Relaxed surfaces of OS2Sn9As6 (P31m)

Miller indices refer to the conventional cell with roughly a = 6.9 Å, c = 10.5 Å. A slab's termination, or an adsorbate's site, needn't be the most stable one. Unless it was free, the lattice is the bulk crystal's, which may come from another functional.

A (0001) slab (24 As, 4 O, 8 S and 36 Sn atoms), relaxed in r2SCAN with the first 42 atoms held:
72
Lattice="7.0201 0 0 0 12.1592 0 0 0 34.3556" pbc="T T F"
Sn 0 0 12.122
Sn 3.51 6.08 12.122
Sn 3.51 2.027 12.165
Sn 0 4.053 12.165
Sn 0 8.106 12.165
Sn 3.51 10.133 12.165
As 2.381 0 13.936
As 5.83 2.062 13.936
As 2.32 4.018 13.936
As 5.891 6.08 13.936
As 2.32 8.142 13.936
As 5.83 10.097 13.936
Sn 4.604 0 15.494
Sn 1.208 2.093 15.494
Sn 4.718 3.987 15.494
Sn 1.094 6.08 15.494
Sn 4.718 8.172 15.494
Sn 1.208 10.067 15.494
S 3.51 2.027 17.178
S 0 4.053 17.178
S 0 8.106 17.178
S 3.51 10.133 17.178
O 0 0 18.07
O 3.51 6.08 18.07
Sn 2.059 0 18.798
Sn 5.991 1.783 18.798
Sn 2.481 4.297 18.798
Sn 5.569 6.08 18.798
Sn 2.481 7.863 18.798
Sn 5.991 10.376 18.798
As 4.697 0 20.684
As 1.161 2.012 20.684
As 4.671 4.068 20.684
As 1.187 6.08 20.684
As 4.671 8.091 20.684
As 1.161 10.148 20.684
Sn 0 0 22.16
Sn 3.51 2.027 22.203
Sn 0 4.053 22.203
Sn 3.51 6.08 22.16
Sn 0 8.106 22.203
Sn 3.51 10.133 22.203
S 0.096 8.323 7.453
S 3.606 9.915 7.453
O 3.443 6.45 8.066
O 6.953 11.789 8.066
Sn 5.585 6.339 8.562
Sn 2.075 11.9 8.562
Sn 6.117 1.484 8.698
Sn 2.607 4.596 8.698
Sn 2.375 8.128 8.821
Sn 5.885 10.111 8.821
As 4.724 0.052 10.65
As 1.077 2.012 10.691
As 4.587 4.067 10.691
As 1.214 6.028 10.65
As 4.742 8.053 10.655
As 1.232 10.186 10.655
As 5.715 1.934 23.911
As 2.204 4.145 23.911
As 5.904 6.215 24.014
As 2.489 8.247 23.951
As 5.999 9.992 23.951
As 2.394 12.024 24.014
Sn 1.258 2.173 25.519
Sn 4.768 3.906 25.519
Sn 4.694 8.16 25.558
Sn 1.184 10.079 25.558
Sn 4.549 0.154 25.714
Sn 1.039 5.926 25.714
S 3.394 2.208 26.968
S 6.904 3.872 26.968

A (0001) slab (12 As, 2 O, 4 S and 18 Sn atoms), relaxed in r2SCAN with the first 18 atoms held:
36
Lattice="7.0201 0 0 -3.51 6.0796 0 0 0 33.4636" pbc="T T F"
As 2.381 0 13.044
As -1.19 2.062 13.044
As 2.32 4.018 13.044
Sn 4.604 0 14.602
Sn 1.208 2.093 14.602
Sn -2.302 3.987 14.602
S 3.51 2.027 16.286
S 0 4.053 16.286
O 0 0 17.178
Sn 2.059 0 17.906
Sn -1.029 1.783 17.906
Sn 2.481 4.297 17.906
As 4.697 0 19.792
As 1.161 2.012 19.792
As -2.349 4.068 19.792
Sn 0 0 21.268
Sn 3.51 2.027 21.311
Sn 0 4.053 21.311
O 0 0 7.225
Sn 2.036 0 7.892
Sn -1.018 1.763 7.892
Sn 2.492 4.317 7.892
As 4.742 0 9.69
As 1.139 1.973 9.69
As -2.371 4.107 9.69
Sn 0 0 11.239
Sn 3.51 2.027 11.305
Sn 0 4.053 11.305
As 2.396 0 22.884
As -1.198 2.075 22.884
As 2.312 4.004 22.884
Sn 4.471 0 24.675
Sn 1.274 2.207 24.675
Sn -2.236 3.872 24.675
S 3.51 2.027 26.037
S 0 4.053 26.037
